Relaxed point defects in Ba4NaSb3 (Pnma)

Each is one defect in a periodic cell, named by the atoms that it adds and removes. Nearby atoms may have rearranged, and its site needn't be the most stable one. Unless it was free, the lattice is the bulk crystal's, which may come from another functional.

One interstitial Ba atom (Ba33Na8Sb24, charge +1, atomic moments summing to 0.3 μB), loosely relaxed in r2SCAN+rVV10:
65
Lattice="0 -10.6024 -8.8575 0 10.6024 -8.8575 13.6418 0 -8.8575" pbc="T T T"
Ba 12.87 -0.25 -24.033
Sb 9.586 0.029 -22.611
Sb 13.497 2.736 -22.645
Ba 10.744 2.754 -20.719
Ba 10.543 -2.665 -20.6
Ba 7.742 0.237 -19.564
Sb 11.297 -5.321 -18.297
Sb 11.224 0.112 -18.303
Sb 11.323 5.329 -18.31
Sb 6.879 -2.691 -18.152
Na 13.441 -2.523 -18.222
Na 13.533 8.004 -18.208
Sb 6.681 2.662 -17.259
Sb 2.299 -0.028 -17.101
Ba 9.789 7.915 -16.376
Ba 9.677 -2.673 -16.344
Ba 9.975 -7.847 -16.104
Ba 9.901 2.713 -16.134
Ba 5.987 -5.032 -15.766
Ba 6.009 -0.234 -15.768
Ba 5.977 5.568 -15.785
Ba 12.93 -4.935 -15.247
Ba 12.879 5.593 -15.204
Ba 12.58 -0.257 -15.106
Ba 3.116 2.674 -14.824
Ba 2.909 -2.621 -14.709
Sb 9.105 -0.072 -13.953
Sb 9.084 -5.207 -13.866
Sb 9.079 5.477 -13.92
Sb 13.466 2.658 -13.794
Na 6.754 -7.773 -13.599
Na 6.998 2.671 -13.595
Sb 0.195 -2.692 -12.763
Sb 4.512 -5.458 -12.702
Na 6.7 -2.533 -12.749
Sb 4.381 0.056 -12.665
Sb 4.425 5.434 -12.742
Na 6.588 7.763 -12.596
Ba 10.666 2.745 -11.923
Ba 10.568 -2.665 -11.8
Ba 0.671 0.313 -11.4
Ba 0.734 5.098 -11.372
Ba 0.659 -5.652 -11.32
Ba 8.057 0.338 -10.765
Ba 7.627 -5.511 -10.73
Ba 7.742 4.959 -10.731
Ba 3.499 -3.07 -10.572
Ba 3.945 3.204 -10.39
Ba 3.643 8.048 -10.399
Ba 3.914 -8.009 -10.25
Sb 11.346 0.084 -9.455
Ba 4.819 -0.008 -9.402
Sb 6.872 -2.584 -9.26
Na 0.006 2.604 -8.36
Na 0.158 -7.96 -8.287
Sb 2.301 -5.331 -8.253
Sb 1.833 -0.136 -8.197
Sb 6.6 2.565 -8.233
Sb 2.293 5.403 -8.246
Ba 6.742 -0.344 -6.412
Ba 3.098 2.557 -6.035
Ba 2.943 -2.528 -5.877
Sb 0.189 -2.582 -3.939
Sb 4.624 0.065 -3.837
Ba 0.744 0.333 -2.486

Sb in place of one Na atom (Ba32Na7Sb25, charge -2), relaxed in r2SCAN+rVV10:
64
Lattice="0 -10.6024 -8.8575 0 10.6024 -8.8575 13.6418 0 -8.8575" pbc="T T T"
Ba 12.798 0.023 -24.067
Sb 9.135 0.004 -22.785
Ba 10.502 -2.606 -20.659
Ba 10.76 2.726 -20.714
Ba 7.674 0.278 -19.588
Sb 11.216 -5.237 -18.357
Sb 11.236 0.045 -18.36
Sb 11.362 5.275 -18.306
Na 13.417 -2.69 -18.158
Sb 6.992 -2.637 -18.094
Na 13.305 8.059 -18.149
Sb 6.614 2.638 -17.203
Sb 2.149 -0.223 -17.144
Ba 9.993 -7.972 -16.303
Ba 9.715 7.928 -16.329
Ba 9.832 -2.775 -16.205
Ba 9.918 2.724 -16.178
Ba 5.965 -5.082 -15.8
Ba 5.962 5.615 -15.8
Ba 6.193 -0.281 -15.69
Ba 13.235 -5.515 -15.518
Ba 12.763 -0.165 -15.307
Ba 12.897 5.604 -15.217
Ba 3.076 2.677 -14.906
Ba 2.885 -2.624 -14.606
Na 7.054 -8.04 -13.851
Sb 9.013 -5.406 -13.896
Sb 9.203 -0.003 -13.933
Sb 9.111 5.344 -13.895
Na 6.916 2.718 -13.771
Sb 13.505 2.698 -13.766
Sb 13.518 -2.752 -13.223
Sb 0.121 2.664 -13.201
Sb 0.086 -2.678 -12.839
Na 6.682 7.982 -12.785
Sb 4.414 -5.296 -12.658
Na 6.587 -2.687 -12.73
Sb 4.554 0.08 -12.708
Sb 4.509 5.357 -12.635
Ba 10.779 2.666 -11.859
Ba 10.426 -2.799 -11.843
Ba 0.86 5.288 -11.31
Ba 0.789 -5.663 -11.156
Ba 0.787 0.137 -11.217
Ba 7.441 -5.62 -10.803
Ba 7.708 0.231 -10.799
Ba 7.641 5.074 -10.769
Ba 3.697 -2.524 -10.395
Ba 3.782 7.983 -10.365
Ba 3.854 2.67 -10.324
Ba 3.809 -7.934 -10.233
Sb 11.039 -0.203 -9.551
Sb 6.949 -2.67 -9.355
Sb 0.633 -8.398 -8.695
Sb 6.711 2.636 -8.483
Na 0.146 2.738 -8.473
Sb 2.668 -4.889 -8.209
Sb 2.335 0.088 -8.187
Sb 2.414 5.411 -8.198
Ba 6.001 -0.267 -6.987
Ba 3.109 2.686 -5.917
Ba 2.886 -2.485 -5.758
Sb 4.568 0.094 -3.781
Ba 0.578 0.174 -2.593

Sb in place of one Na atom (Ba32Na7Sb25, charge -4), relaxed in r2SCAN+rVV10:
64
Lattice="0 -10.6024 -8.8575 0 10.6024 -8.8575 13.6418 0 -8.8575" pbc="T T T"
Ba 13.119 0.101 -24.382
Sb 9.074 0.072 -22.794
Ba 10.453 -2.489 -20.694
Ba 10.744 2.661 -20.732
Ba 7.515 0.349 -19.664
Sb 11.035 -5.005 -18.384
Sb 11.309 0.101 -18.314
Sb 11.323 5.215 -18.309
Sb 7 -2.602 -18.237
Na 13.34 -2.543 -18.216
Na 13.36 7.866 -18.189
Sb 6.571 2.648 -17.213
Sb 2.66 -0.458 -17.004
Ba 10.119 -7.932 -16.307
Ba 9.737 -2.623 -16.287
Ba 9.754 7.952 -16.277
Ba 9.865 2.651 -16.156
Ba 5.993 -5.039 -15.86
Ba 5.977 -0.312 -15.795
Ba 5.972 5.598 -15.777
Ba 13.128 -5.388 -15.54
Ba 12.805 -0.203 -15.186
Ba 12.81 5.514 -15.18
Ba 2.975 2.643 -15.019
Ba 2.89 -2.82 -14.553
Na 7.048 -7.928 -13.894
Sb 9.058 -5.347 -13.929
Sb 9.154 -0.026 -13.913
Sb 9.151 5.327 -13.919
Na 6.853 2.626 -13.739
Sb 13.554 2.653 -13.69
Sb 0.039 2.664 -13.305
Sb 0.004 -2.614 -12.953
Na 6.659 -2.649 -12.756
Na 6.654 7.965 -12.764
Sb 4.534 -5.381 -12.654
Sb 4.534 5.243 -12.651
Sb 4.565 0.053 -12.65
Ba 10.487 -2.812 -11.855
Ba 10.906 2.652 -11.69
Ba 0.863 0.155 -11.33
Ba 0.893 5.166 -11.33
Ba 0.665 -5.56 -11.12
Ba 7.534 -5.609 -10.77
Ba 7.742 0.216 -10.769
Ba 7.71 5.076 -10.794
Ba 3.742 -2.576 -10.384
Ba 3.75 7.888 -10.387
Ba 3.91 2.638 -10.297
Ba 3.649 -7.945 -10.134
Sb 11.052 -0.284 -9.541
Sb 6.975 -2.677 -9.307
Sb 0.152 -7.964 -8.838
Sb 6.773 2.656 -8.475
Na 0.115 2.659 -8.443
Sb 2.672 -4.895 -8.18
Sb 2.326 0.028 -8.209
Sb 2.345 5.275 -8.198
Ba 5.999 -0.247 -6.979
Ba 3.102 2.654 -5.905
Ba 2.908 -2.492 -5.733
Sb 0.025 -2.679 -4.117
Sb 4.513 0.081 -3.799
Ba 0.69 0.255 -2.271

Sb in place of one Na atom (Ba32Na7Sb25, charge -1, atomic moments summing to 0.3 μB), loosely relaxed in r2SCAN+rVV10:
64
Lattice="0 -10.6024 -8.8575 0 10.6024 -8.8575 13.6418 0 -8.8575" pbc="T T T"
Ba 12.754 -0.015 -23.822
Sb 9.129 0.024 -22.786
Ba 10.8 2.755 -20.697
Ba 10.488 -2.612 -20.612
Ba 7.667 0.291 -19.619
Sb 11.156 -5.284 -18.371
Sb 11.22 0.073 -18.382
Sb 11.343 5.342 -18.311
Na 13.448 -2.804 -18.108
Sb 7.053 -2.63 -18.112
Na 13.476 8.133 -17.946
Sb 13.613 -8.672 -17.749
Sb 2.073 -0.089 -17.178
Sb 6.616 2.635 -17.233
Ba 9.88 -7.941 -16.261
Ba 9.768 7.984 -16.32
Ba 9.892 -2.756 -16.18
Ba 9.942 2.73 -16.206
Ba 5.992 -5.024 -15.786
Ba 5.989 5.605 -15.819
Ba 6.275 -0.283 -15.673
Ba 13.105 -5.617 -15.506
Ba 12.807 -0.123 -15.397
Ba 12.844 5.632 -15.191
Ba 3.118 2.628 -14.855
Ba 2.861 -2.619 -14.606
Sb 9.061 -5.364 -13.886
Sb 9.224 0.038 -13.883
Sb 9.12 5.376 -13.927
Na 6.984 -7.973 -13.791
Na 6.986 2.737 -13.795
Sb 13.538 2.706 -13.832
Sb 13.443 -2.781 -13.417
Sb 0.213 2.659 -13.116
Sb 0.105 -2.723 -12.761
Na 6.697 7.968 -12.812
Na 6.603 -2.678 -12.71
Sb 4.544 0.016 -12.708
Sb 4.521 5.368 -12.656
Sb 4.483 -5.324 -12.64
Ba 10.816 2.67 -11.924
Ba 10.486 -2.699 -11.806
Ba 0.83 5.384 -11.328
Ba 0.719 -5.728 -11.179
Ba 0.805 0.091 -11.136
Ba 7.547 -5.577 -10.765
Ba 7.644 0.302 -10.794
Ba 7.637 5.056 -10.774
Ba 3.703 -2.628 -10.388
Ba 3.803 2.696 -10.362
Ba 3.836 7.983 -10.327
Ba 3.783 -7.962 -10.232
Sb 11.275 -0.018 -9.512
Sb 6.984 -2.613 -9.337
Na 0.155 2.859 -8.487
Sb 6.622 2.664 -8.44
Sb 2.537 -5.136 -8.245
Sb 2.41 0.025 -8.162
Sb 2.38 5.451 -8.211
Ba 5.967 -0.252 -6.954
Ba 3.148 2.734 -5.977
Ba 2.868 -2.629 -5.835
Sb 4.51 0.051 -3.773
Ba 0.824 0.086 -2.844

Sb in place of one Ba atom (Ba31Na8Sb25, charge +1), loosely relaxed in r2SCAN+rVV10:
64
Lattice="0 -10.6024 -8.8575 0 10.6024 -8.8575 13.6418 0 -8.8575" pbc="T T T"
Ba 12.834 -0.24 -23.969
Sb 9.208 -0.056 -22.764
Sb 13.572 2.592 -22.54
Ba 10.792 2.648 -20.744
Ba 10.503 -2.697 -20.565
Ba 7.513 0.27 -19.786
Sb 11.377 -5.362 -18.32
Sb 7.044 -2.676 -18.295
Sb 11.337 0.007 -18.251
Sb 11.415 5.258 -18.268
Na 13.528 8.006 -18.227
Na 13.602 -2.737 -18.032
Sb 6.749 2.646 -17.333
Sb 2.299 -0.039 -17.144
Ba 9.73 7.934 -16.383
Ba 9.753 -2.823 -16.31
Ba 9.885 -7.955 -16.245
Ba 9.962 2.792 -16.148
Ba 5.922 -5.026 -15.891
Ba 6.213 -0.293 -15.875
Ba 5.942 5.534 -15.856
Ba 12.859 -5.116 -15.154
Ba 12.926 5.737 -15.166
Ba 12.761 -0.228 -15.07
Ba 3.127 2.558 -14.834
Ba 2.941 -2.455 -14.637
Sb 9.287 -0.039 -13.985
Na 6.97 -7.887 -13.873
Sb 9.127 -5.309 -13.917
Sb 9.108 5.399 -13.897
Na 6.957 2.582 -13.835
Sb 13.541 2.771 -13.768
Na 6.677 -2.679 -12.804
Sb 4.794 0.023 -12.782
Na 6.691 7.837 -12.811
Sb 4.465 -5.3 -12.705
Sb 4.452 5.218 -12.686
Sb 0.307 -2.273 -12.42
Ba 10.771 2.701 -11.898
Ba 10.541 -2.69 -11.738
Ba 0.84 -5.469 -11.351
Ba 0.873 5.004 -11.328
Ba 7.577 -5.551 -10.834
Sb 0.279 0.206 -10.759
Ba 7.732 0.25 -10.815
Ba 7.492 4.942 -10.848
Ba 3.636 -2.499 -10.481
Ba 3.714 2.375 -10.431
Ba 3.7 7.965 -10.403
Ba 3.898 -7.942 -10.268
Sb 11.35 0.057 -9.477
Sb 6.922 -2.645 -9.349
Na 0.118 -7.99 -8.374
Sb 6.534 2.598 -8.438
Na 0.102 2.75 -8.369
Sb 2.332 -5.266 -8.263
Sb 2.036 -0.114 -8.294
Sb 2.317 5.458 -8.179
Ba 6.162 -0.309 -6.893
Ba 3.145 2.717 -6.033
Ba 2.898 -2.717 -5.822
Sb 0.149 -2.682 -3.948
Sb 4.439 0.039 -3.92
Ba 0.802 0.287 -2.546

Sb in place of one Ba atom (Ba31Na8Sb25, charge +3), relaxed in r2SCAN+rVV10:
64
Lattice="0 -10.6024 -8.8575 0 10.6024 -8.8575 13.6418 0 -8.8575" pbc="T T T"
Ba 12.84 -0.003 -23.82
Sb 9.419 0.069 -22.705
Ba 10.793 2.779 -20.636
Ba 10.439 -2.801 -20.489
Ba 7.56 0.262 -19.798
Sb 13.603 0.037 -19.686
Sb 7.159 -2.735 -18.327
Sb 11.063 0.073 -18.282
Sb 11.524 -5.439 -18.214
Sb 11.441 5.369 -18.233
Na 13.516 8.282 -18.053
Na 13.574 -8.1 -17.733
Sb 6.745 2.618 -17.321
Sb 2.157 0.012 -17.198
Ba 9.684 -7.924 -16.334
Ba 9.756 7.958 -16.337
Ba 9.873 -2.954 -16.225
Ba 9.966 2.917 -16.121
Ba 5.937 -5.001 -15.882
Ba 6.409 -0.357 -15.881
Ba 5.926 5.524 -15.862
Ba 12.674 -0.132 -15.209
Ba 13.005 5.785 -15.171
Ba 13.022 -5.563 -15.014
Ba 3.228 2.486 -14.875
Ba 2.934 -2.361 -14.665
Sb 9.334 -0.002 -13.99
Sb 9.165 -5.385 -13.851
Na 7.038 2.515 -13.91
Na 6.906 -7.819 -13.805
Sb 13.558 2.789 -13.808
Sb 8.996 5.412 -13.845
Sb 13.61 -2.717 -13.19
Sb 4.858 0.011 -12.857
Na 6.699 -2.687 -12.797
Na 6.635 7.735 -12.778
Sb 4.469 -5.307 -12.714
Sb 4.292 5.304 -12.732
Sb 0.447 2.303 -12.645
Sb 0.208 -2.351 -12.508
Ba 10.783 2.749 -11.917
Ba 10.541 -2.651 -11.736
Ba 0.936 -5.488 -11.41
Ba 0.926 5.353 -11.165
Ba 7.259 4.843 -10.887
Ba 7.537 -5.539 -10.79
Ba 7.701 0.277 -10.795
Ba 3.62 2.369 -10.594
Ba 3.681 -2.513 -10.54
Ba 3.908 -7.99 -10.286
Ba 3.806 8.048 -10.348
Sb 11.338 0.111 -9.436
Sb 6.91 -2.616 -9.315
Na 0.052 -2.956 -9.03
Sb 1.822 -0.044 -8.595
Na 0.08 2.869 -8.499
Sb 6.356 2.558 -8.39
Sb 2.347 -5.343 -8.262
Sb 2.395 5.579 -8.131
Ba 6.409 -0.337 -6.762
Ba 3.177 2.743 -6.111
Ba 2.888 -2.712 -5.936
Sb 4.416 0.015 -3.993
Ba 0.825 0.175 -2.775

Sb in place of one Ba atom (Ba31Na8Sb25, charge -1), relaxed in r2SCAN+rVV10:
64
Lattice="0 -10.6024 -8.8575 0 10.6024 -8.8575 13.6418 0 -8.8575" pbc="T T T"
Ba 12.858 -0.21 -23.946
Sb 13.272 2.885 -22.933
Sb 9.091 -0.078 -22.753
Sb 13.46 -2.828 -21.968
Ba 10.786 2.547 -20.778
Ba 10.42 -2.71 -20.595
Ba 7.566 0.254 -19.662
Na 13.585 -1.299 -19.204
Sb 11.133 -5.434 -18.391
Sb 11.302 5.152 -18.386
Sb 6.906 -2.658 -18.183
Sb 11.055 0.058 -18.212
Na 13.479 7.774 -18.107
Sb 6.635 2.607 -17.286
Sb 2.393 -0.032 -16.98
Ba 9.685 -2.666 -16.315
Ba 9.827 2.621 -16.164
Ba 9.807 7.865 -16.223
Ba 10.056 -7.903 -16.08
Ba 5.905 -0.274 -15.827
Ba 5.97 5.496 -15.792
Ba 6.028 -4.973 -15.714
Ba 12.939 -4.795 -15.539
Ba 12.828 5.273 -15.289
Ba 12.814 -0.25 -15.197
Ba 2.982 2.634 -14.639
Ba 2.79 -2.646 -14.546
Sb 9.066 -5.214 -13.866
Sb 9.041 5.234 -13.9
Na 7.014 -7.935 -13.804
Sb 9.01 -0.087 -13.814
Na 6.919 2.625 -13.707
Sb 13.622 2.542 -13.524
Na 6.634 7.909 -12.782
Na 6.781 -2.643 -12.716
Sb 4.476 5.342 -12.665
Sb 4.476 -5.286 -12.629
Sb 4.83 0.144 -12.51
Ba 10.729 2.557 -11.882
Ba 10.553 -2.726 -11.749
Ba 0.778 4.895 -11.475
Sb 2.189 0.472 -11.366
Ba 0.627 -5.444 -11.234
Ba 7.641 -5.586 -10.741
Ba 7.673 5.009 -10.715
Ba 7.816 0.252 -10.522
Ba 3.654 7.961 -10.363
Ba 3.838 -7.93 -10.257
Ba 3.708 -2.693 -10.343
Ba 4.031 3.025 -10.112
Sb 11.368 -0.038 -9.417
Sb 6.961 -2.682 -9.225
Na 0.053 2.268 -8.901
Sb 2.464 0.069 -8.387
Na 0.144 -8.029 -8.338
Sb 2.44 -5.318 -8.225
Sb 6.761 2.694 -8.249
Sb 2.257 5.438 -8.23
Ba 6.048 -0.245 -6.897
Ba 3.124 2.762 -5.929
Ba 2.939 -2.671 -5.819
Sb 0.143 -2.695 -4.003
Sb 4.416 0.033 -3.853
Ba 0.824 0.147 -2.377

Sb in place of one Ba atom (Ba31Na8Sb25, charge -3), relaxed in r2SCAN+rVV10:
64
Lattice="0 -10.6024 -8.8575 0 10.6024 -8.8575 13.6418 0 -8.8575" pbc="T T T"
Ba 12.89 -0.048 -23.761
Sb 13.099 3.333 -23.133
Sb 9.176 -0.079 -22.674
Sb 13.605 -2.75 -21.893
Ba 10.914 2.507 -20.653
Ba 10.54 -2.786 -20.492
Ba 7.667 0.176 -19.554
Sb 11.269 -5.521 -18.303
Sb 11.285 5.176 -18.311
Sb 6.973 -2.783 -18.137
Sb 10.973 -0.035 -18.149
Na 13.563 8.002 -17.976
Na 13.554 -7.995 -17.326
Sb 6.686 2.549 -17.19
Sb 2.326 -0.085 -17.026
Ba 9.74 -2.832 -16.209
Ba 9.853 7.887 -16.178
Ba 9.902 2.634 -16.096
Ba 9.898 -7.855 -16.034
Ba 13.425 -4.387 -15.935
Ba 5.837 -5.125 -15.792
Ba 6.226 -0.386 -15.73
Ba 6.015 5.457 -15.71
Ba 12.951 5.352 -15.28
Ba 12.804 -0.174 -15.191
Ba 2.992 2.562 -14.704
Ba 2.89 -2.591 -14.58
Sb 8.853 -5.218 -13.803
Sb 9.295 -0.078 -13.808
Sb 9.085 5.255 -13.813
Na 6.917 -7.955 -13.696
Na 6.914 2.485 -13.694
Sb 13.62 2.622 -13.492
Na 6.692 -2.837 -12.736
Sb 4.847 -0.112 -12.668
Na 6.722 7.829 -12.7
Sb 4.405 -5.401 -12.616
Sb 4.475 5.225 -12.599
Sb 0.703 1.77 -12.228
Ba 10.751 2.565 -11.829
Ba 10.574 -2.767 -11.737
Ba 0.811 5.094 -11.414
Ba 0.863 -5.436 -11.301
Ba 7.575 -5.64 -10.671
Ba 7.752 0.161 -10.663
Ba 7.521 4.885 -10.735
Na 0.115 -0.789 -10.548
Ba 3.708 2.318 -10.359
Ba 3.722 -2.584 -10.335
Ba 3.721 7.912 -10.314
Ba 3.905 -8.052 -10.205
Sb 11.36 -0.03 -9.329
Sb 6.999 -2.72 -9.17
Na 0.022 2.311 -8.999
Sb 2.733 -5.355 -8.277
Sb 6.583 2.558 -8.349
Sb 2.25 -0.174 -8.158
Sb 2.334 5.346 -8.227
Ba 6.132 -0.325 -6.823
Ba 3.094 2.569 -5.994
Ba 3.032 -2.611 -5.708
Sb 0.128 -2.618 -4.065
Sb 4.559 -0.014 -3.756
Ba 0.792 0.173 -2.403

Sb in place of one Ba atom (Ba31Na8Sb25, charge +2, atomic moments summing to 0.4 μB), relaxed in r2SCAN+rVV10:
64
Lattice="0 -10.6024 -8.8575 0 10.6024 -8.8575 13.6418 0 -8.8575" pbc="T T T"
Ba 12.827 -0.011 -23.813
Sb 9.348 0.056 -22.732
Ba 10.795 2.769 -20.654
Ba 10.463 -2.794 -20.5
Ba 7.585 0.259 -19.777
Sb 7.164 -2.733 -18.3
Sb 11.112 0.066 -18.316
Sb 11.519 -5.442 -18.226
Sb 11.429 5.36 -18.238
Na 13.53 8.267 -18.003
Na 13.564 -8.12 -17.72
Sb 6.744 2.62 -17.316
Sb 2.159 0.008 -17.191
Ba 9.686 -7.931 -16.325
Ba 9.748 7.964 -16.331
Ba 9.889 -2.937 -16.216
Ba 9.965 2.879 -16.127
Ba 5.924 -5.005 -15.874
Ba 6.413 -0.351 -15.857
Ba 5.923 5.528 -15.855
Ba 12.677 -0.124 -15.249
Ba 12.982 5.745 -15.164
Ba 13.035 -5.551 -15.051
Ba 3.207 2.518 -14.881
Ba 2.93 -2.383 -14.662
Sb 9.324 0.001 -13.954
Sb 9.153 -5.381 -13.859
Na 7.03 2.522 -13.892
Sb 9.018 5.399 -13.855
Na 6.891 -7.808 -13.794
Sb 13.557 2.766 -13.784
Sb 13.579 -2.713 -13.232
Na 6.683 -2.682 -12.786
Sb 4.842 0.024 -12.842
Sb 0.398 2.361 -12.752
Na 6.657 7.753 -12.776
Sb 4.481 -5.31 -12.7
Sb 4.322 5.327 -12.723
Sb 0.195 -2.391 -12.562
Ba 10.772 2.726 -11.917
Ba 10.532 -2.646 -11.747
Ba 0.952 -5.495 -11.42
Ba 0.92 5.368 -11.209
Ba 7.274 4.859 -10.892
Ba 7.54 -5.538 -10.79
Sb 0.064 0.046 -10.827
Ba 7.693 0.273 -10.789
Ba 3.581 2.369 -10.583
Ba 3.663 -2.506 -10.531
Ba 3.902 -7.985 -10.282
Ba 3.82 8.05 -10.332
Sb 11.345 0.095 -9.43
Sb 6.905 -2.62 -9.31
Na 0.067 -2.936 -9.047
Sb 1.936 -0.045 -8.453
Na 0.092 2.859 -8.533
Sb 6.361 2.573 -8.41
Sb 2.362 -5.322 -8.265
Sb 2.375 5.565 -8.144
Ba 6.324 -0.324 -6.787
Ba 3.165 2.722 -6.116
Ba 2.885 -2.685 -5.927
Sb 4.438 0.022 -3.945
Ba 0.815 0.15 -2.77

Na in place of one Sb atom (Ba32Na9Sb23, charge +2), relaxed in r2SCAN+rVV10:
64
Lattice="0 -10.6024 -8.8575 0 10.6024 -8.8575 13.6418 0 -8.8575" pbc="T T T"
Ba 12.867 -0.282 -24.121
Sb 9.231 -0.007 -22.725
Sb 13.511 2.653 -22.683
Ba 10.769 2.59 -20.757
Ba 10.514 -2.586 -20.606
Ba 7.427 0.316 -19.765
Sb 11.291 -5.333 -18.362
Na 13.404 -2.715 -18.267
Sb 11.303 5.228 -18.315
Sb 6.957 -2.591 -18.243
Sb 11.606 0.053 -18.241
Na 13.493 7.941 -18.237
Sb 6.653 2.633 -17.263
Na 13.555 2.687 -17.213
Sb 2.376 -0.032 -17.098
Ba 9.712 -2.634 -16.388
Ba 9.788 7.946 -16.34
Ba 9.995 -7.947 -16.216
Ba 9.899 2.641 -16.213
Ba 6.089 -4.962 -15.833
Ba 5.963 -0.26 -15.756
Ba 6.099 5.58 -15.829
Ba 12.787 -5.014 -15.215
Ba 12.802 5.547 -15.178
Ba 12.453 -0.31 -14.896
Ba 3.149 2.671 -14.856
Ba 2.904 -2.645 -14.699
Na 7.059 -7.79 -13.861
Sb 9.174 -5.22 -13.922
Sb 9.049 -0.047 -13.903
Sb 9.166 5.348 -13.912
Sb 13.597 2.595 -13.802
Na 6.998 2.737 -13.798
Sb 0.138 -2.662 -12.835
Na 6.802 -2.683 -12.81
Sb 4.629 -5.344 -12.687
Sb 4.615 5.248 -12.681
Na 6.675 7.851 -12.735
Sb 4.415 0.06 -12.579
Ba 10.774 2.633 -11.906
Ba 10.493 -2.662 -11.685
Ba 0.911 0.28 -11.512
Ba 0.707 -5.587 -11.346
Ba 0.701 4.969 -11.312
Ba 7.728 -5.588 -10.759
Ba 7.551 0.304 -10.791
Ba 7.756 5.049 -10.726
Ba 3.777 -2.831 -10.502
Ba 3.671 7.931 -10.374
Ba 3.881 -7.922 -10.256
Ba 3.973 2.859 -10.328
Sb 11.36 0.063 -9.508
Sb 7.003 -2.646 -9.36
Na 0.144 -7.984 -8.355
Sb 2.294 -5.224 -8.274
Sb 6.65 2.657 -8.337
Sb 2.293 5.355 -8.248
Na 2.254 -0.048 -7.951
Ba 6.294 -0.298 -6.83
Ba 3.242 2.886 -5.917
Ba 2.959 -2.935 -5.668
Sb 4.371 -0.009 -3.984
Sb 0.145 -2.705 -3.908
Ba 0.879 0.238 -2.518

Na in place of one Sb atom (Ba32Na9Sb23, charge +4), relaxed in r2SCAN+rVV10:
64
Lattice="0 -10.6024 -8.8575 0 10.6024 -8.8575 13.6418 0 -8.8575" pbc="T T T"
Ba 12.826 -0.315 -24.093
Sb 13.444 2.655 -22.691
Sb 9.449 0.015 -22.571
Ba 10.743 2.643 -20.684
Ba 10.545 -2.623 -20.572
Ba 7.446 0.272 -19.698
Sb 11.212 -5.371 -18.317
Na 13.353 -2.789 -18.251
Sb 11.221 5.304 -18.278
Sb 6.881 -2.624 -18.172
Sb 11.749 0.062 -18.171
Na 13.462 7.92 -18.216
Sb 6.639 2.616 -17.277
Na 13.476 2.747 -17.186
Sb 2.329 -0.035 -17.065
Ba 9.679 7.927 -16.367
Ba 9.668 -2.635 -16.346
Ba 9.857 2.67 -16.175
Ba 9.93 -7.942 -16.132
Ba 6.003 5.557 -15.857
Ba 6.088 -5.052 -15.838
Ba 5.878 -0.237 -15.693
Ba 12.749 -4.999 -15.197
Ba 12.742 5.574 -15.138
Ba 3.061 2.723 -14.867
Ba 2.867 -2.718 -14.784
Ba 12.41 -0.294 -14.844
Sb 9.124 -5.219 -13.877
Sb 8.995 -0.049 -13.926
Sb 9.088 5.395 -13.865
Sb 13.552 2.611 -13.813
Na 6.954 2.764 -13.77
Na 6.948 -7.736 -13.719
Sb 4.646 -5.464 -12.762
Sb 0.202 -2.708 -12.776
Na 6.807 -2.663 -12.821
Sb 4.546 5.385 -12.772
Na 6.686 7.698 -12.645
Sb 4.363 0.139 -12.402
Ba 10.741 2.655 -11.929
Ba 10.532 -2.677 -11.745
Ba 0.841 0.299 -11.548
Ba 0.586 -5.674 -11.309
Ba 0.591 5.002 -11.346
Ba 7.673 -5.492 -10.687
Ba 3.597 -3.092 -10.732
Ba 7.771 0.296 -10.745
Ba 7.746 5.006 -10.643
Ba 3.936 3.166 -10.458
Ba 3.611 7.977 -10.393
Ba 3.854 -7.964 -10.254
Sb 11.28 0.059 -9.49
Sb 6.697 -2.523 -9.256
Na 4.66 -0.057 -9.328
Na 0.068 -7.982 -8.305
Sb 2.213 -5.182 -8.276
Sb 6.443 2.456 -8.288
Sb 2.192 5.308 -8.279
Ba 6.604 -0.382 -6.47
Ba 3.19 2.785 -5.967
Ba 2.939 -2.77 -5.762
Sb 4.368 0.023 -3.954
Sb 0.164 -2.664 -3.921
Ba 0.811 0.265 -2.477

Na in place of one Sb atom (Ba32Na9Sb23, charge +3, atomic moments summing to 0.2 μB), relaxed in r2SCAN+rVV10:
64
Lattice="0 -10.6024 -8.8575 0 10.6024 -8.8575 13.6418 0 -8.8575" pbc="T T T"
Ba 12.83 -0.293 -24.045
Sb 9.435 0.009 -22.615
Sb 13.526 2.638 -22.595
Ba 10.757 2.66 -20.704
Ba 10.54 -2.635 -20.588
Ba 7.596 0.259 -19.641
Sb 11.217 -5.38 -18.32
Sb 11.25 5.316 -18.291
Na 13.339 -2.785 -18.249
Sb 6.889 -2.638 -18.167
Sb 11.554 0.048 -18.244
Na 13.463 7.977 -18.216
Sb 6.658 2.629 -17.275
Na 13.519 2.705 -17.221
Sb 2.314 -0.035 -17.072
Ba 9.691 7.942 -16.387
Ba 9.672 -2.669 -16.339
Ba 9.905 -7.953 -16.166
Ba 9.887 2.688 -16.182
Ba 6.055 -5.053 -15.823
Ba 6.002 5.557 -15.838
Ba 5.92 -0.241 -15.719
Ba 12.772 -5.051 -15.188
Ba 12.795 5.585 -15.167
Ba 12.456 -0.29 -14.958
Ba 3.1 2.688 -14.853
Ba 2.889 -2.674 -14.745
Sb 9.12 -5.251 -13.886
Sb 9.037 -0.041 -13.92
Sb 9.086 5.387 -13.874
Sb 13.531 2.611 -13.832
Na 6.948 2.731 -13.768
Na 6.899 -7.767 -13.685
Sb 4.596 -5.476 -12.753
Na 6.708 -2.602 -12.788
Sb 4.51 5.402 -12.765
Sb 0.208 -2.694 -12.75
Na 6.642 7.748 -12.636
Sb 4.409 0.106 -12.461
Ba 10.736 2.63 -11.929
Ba 10.528 -2.652 -11.749
Ba 0.884 0.275 -11.395
Ba 0.603 -5.68 -11.319
Ba 0.645 5.056 -11.335
Ba 7.701 0.292 -10.751
Ba 7.66 -5.481 -10.704
Ba 3.584 -3.088 -10.677
Ba 7.728 5.009 -10.664
Ba 3.917 3.124 -10.459
Ba 3.63 7.997 -10.39
Ba 3.878 -7.991 -10.258
Sb 11.293 0.061 -9.48
Sb 6.697 -2.527 -9.252
Na 4.441 -0.051 -9.253
Na 0.102 -8.001 -8.296
Sb 2.211 -5.236 -8.269
Sb 6.458 2.484 -8.32
Sb 2.236 5.346 -8.259
Ba 6.562 -0.356 -6.498
Ba 3.176 2.715 -6.017
Ba 2.936 -2.709 -5.825
Sb 0.15 -2.642 -3.974
Sb 4.436 0.041 -3.893
Ba 0.808 0.271 -2.499
